Relaxed surfaces of Au4TeO5 (I-4m2)

Miller indices refer to the conventional cell with roughly a = 9.1 Å, c = 3.8 Å. A slab's termination, or an adsorbate's site, needn't be the most stable one. Unless it was free, the lattice is the bulk crystal's, which may come from another functional.

A (211) slab (16 Au, 20 O and 4 Te atoms), relaxed in r2SCAN with the first 17 atoms held:
40
Lattice="6.7227 0 0 -1.6208 8.4631 0 0 0 25.7363" pbc="T T F"
Au 6.431 0.468 10.81
O 1.863 2.936 10.873
O 0 4.911 11.058
O 4.851 6.904 11.266
Au 2.821 6.971 11.706
Au 3.361 4.035 11.803
O 0.791 7.394 11.842
Te -0.54 6.095 12.451
Au 1.373 2.075 12.699
O 4.859 4.777 13.037
Au 5.35 2.836 13.595
O 0.783 5.304 13.657
O -1.081 7.279 13.843
O 5.391 0.809 14.05
Au 3.361 0.876 14.49
O 1.331 1.299 14.626
Au 2.281 6.403 14.588
O 3.29 0.442 7.874
O 1.249 2.725 8.255
O -0.828 4.454 8.464
Au -0.77 6.621 8.565
Au 1.841 7.057 8.619
Au 1.315 0.659 8.674
Au 3.915 4.623 8.916
Au 4.523 1.547 8.982
O 1.958 5.111 9.209
Te 0.562 3.748 9.632
O 5.939 2.392 10.262
Te -1.605 8.446 15.264
Au 0.288 4.438 15.471
O 3.781 7.12 15.802
Au 4.332 5.257 16.449
O 6.001 1.24 16.514
O -0.39 7.726 16.487
O 4.324 3.366 17.195
Au 2.258 3.256 17.307
O 0.275 3.627 17.307
Au 2.691 0.345 17.37
Te 5.589 2.202 18.089
O 4.138 1.062 18.529

A (112) slab (24 Au, 30 O and 6 Te atoms), relaxed in r2SCAN:
60
Lattice="6.7227 0 0 0 12.8938 0 0 0 24.5739" pbc="T T F"
O 1.534 5.353 7.209
O 5.956 7.851 7.275
O 1.671 1.283 7.512
Au 1.528 3.242 7.451
O 5.611 5.136 7.455
Au 3.591 5.447 7.478
Te 0.21 6.524 7.968
Au 3.454 1.249 8.362
Au 5.608 3.294 8.353
O 1.692 7.731 8.445
O 5.402 11.32 9.024
O 5.302 1.507 9.206
Au 1.367 9.616 9.195
Te 0.072 0.061 9.332
Au 3.454 11.609 9.403
Au 3.296 7.413 9.689
O 0.079 5.945 9.753
O 1.484 11.503 9.903
Au 5.375 9.535 9.982
O 1.249 1.419 10.228
O 4.922 7.688 10.927
Au 0.765 3.179 11.054
O 4.77 4.962 11.168
O 6.13 12.761 11.176
Au 2.799 1.104 11.492
Au 2.756 5.178 11.58
Te 6.123 6.306 11.572
O 0.738 7.693 11.745
O 0.741 4.966 12.049
Au 4.788 3.115 12.073
Au 0.313 9.562 12.501
O 4.361 11.413 12.525
O 4.364 1.246 12.829
Au 2.346 11.625 12.994
Te 5.702 12.753 13.002
Au 2.303 7.551 13.082
O 5.695 6.314 13.398
O 0.332 11.409 13.406
Au 4.337 9.626 13.52
O 0.18 1.241 13.647
O 3.853 7.866 14.346
Au 6.45 3.088 14.592
O 3.618 5.056 14.671
O 5.023 12.392 14.821
Au 1.806 0.966 14.885
Au 1.648 5.162 15.171
Te 5.03 6.508 15.242
Au 3.735 3.169 15.379
O 6.523 7.954 15.368
O 6.422 4.873 15.55
O 3.41 1.284 16.129
Au 1.648 7.696 16.212
Au 6.217 9.74 16.221
Te 4.892 0.077 16.606
O 3.431 7.73 17.062
Au 3.574 9.689 17.123
O 6.214 11.583 17.119
Au 1.511 11.894 17.096
O 5.869 1.404 17.299
O 3.568 11.8 17.365

A (101) slab (12 Au, 15 O and 3 Te atoms), relaxed in r2SCAN with the first 10 atoms held:
30
Lattice="6.7227 0 0 0.5403 6.701 0 0 0 23.8204" pbc="T T F"
O 6.723 6.203 10.647
Au 2.821 0.608 10.96
Au 0.832 2.763 10.96
O 4.851 4.476 11.664
Au 4.81 2.442 12.091
Au 2.821 4.598 12.091
O 4.319 0.446 12.391
O 0.791 4.269 12.391
Te 6.182 5.704 12.405
O 0.242 0.224 13.174
O 1.675 1.545 7.042
Au 3.44 1.323 7.901
Au 1.596 3.322 7.901
O 5.768 5.322 8.136
Au 5.672 3.361 8.547
Au 3.806 5.383 8.547
Te 7.236 6.676 8.818
O 5.217 1.433 8.922
O 1.848 5.085 8.922
O 1.261 1.164 9.821
O 5.556 5.126 14.131
Au 6.489 1.786 14.459
Au 2.302 6.325 14.459
Au 3.789 1.468 15.917
O 6.479 3.295 15.852
Au 1.768 3.659 15.917
O 3.805 6.193 15.852
Te 5.226 4.821 15.957
O 3.828 3.532 16.167
O 6.133 5.658 17.239

A (001) slab (24 Au, 30 O and 6 Te atoms), relaxed in r2SCAN with the first 24 atoms held:
60
Lattice="9.1173 0 0 0 9.1173 0 0 0 27.5857" pbc="T T F"
Au 1.466 3.092 11.895
Au 7.651 3.092 11.895
Au 1.466 6.025 11.895
Au 7.651 6.025 11.895
Te 0 0 12.847
O 0 1.957 12.832
O 4.559 4.559 12.847
O 0 7.16 12.832
O 1.957 0 12.862
O 7.16 0 12.862
Au 3.092 1.466 13.8
Au 6.025 1.466 13.8
Au 3.092 7.651 13.8
Au 6.025 7.651 13.8
O 4.559 2.601 14.738
O 4.559 6.516 14.738
O 0 0 14.753
O 2.601 4.559 14.768
Te 4.559 4.559 14.753
O 6.516 4.559 14.768
Au 1.466 3.092 15.706
Au 7.651 3.092 15.706
Au 1.466 6.025 15.706
Au 7.651 6.025 15.706
O 4.559 4.54 9.098
Te 0 8.767 9.134
O 2.086 9.008 9.318
O 7.032 9.008 9.318
O 0 6.994 9.411
Au 3.124 1.385 10.223
Au 5.993 1.385 10.223
Au 3.161 7.592 10.245
Au 5.956 7.592 10.245
Te 4.559 4.51 10.883
O 0 0.256 10.974
O 2.56 4.546 11.024
O 6.558 4.546 11.024
O 4.559 2.549 11.138
O 4.559 6.461 11.191
O 0 1.993 16.484
O 0 7.125 16.483
O 2.083 0.001 16.564
O 7.034 0.001 16.564
Te 0 0.001 16.735
O 4.559 4.559 16.705
Au 3.166 1.427 17.541
Au 5.951 1.427 17.541
Au 3.166 7.69 17.539
Au 5.952 7.69 17.539
O 4.559 2.502 18.522
O 2.516 4.558 18.534
O 6.602 4.558 18.534
O 4.559 6.615 18.52
Te 4.559 4.559 18.664
Au 1.359 2.94 18.946
Au 7.758 2.94 18.946
Au 1.359 6.176 18.946
Au 7.758 6.176 18.946
O 0 1.567 19.288
O 0 7.55 19.289
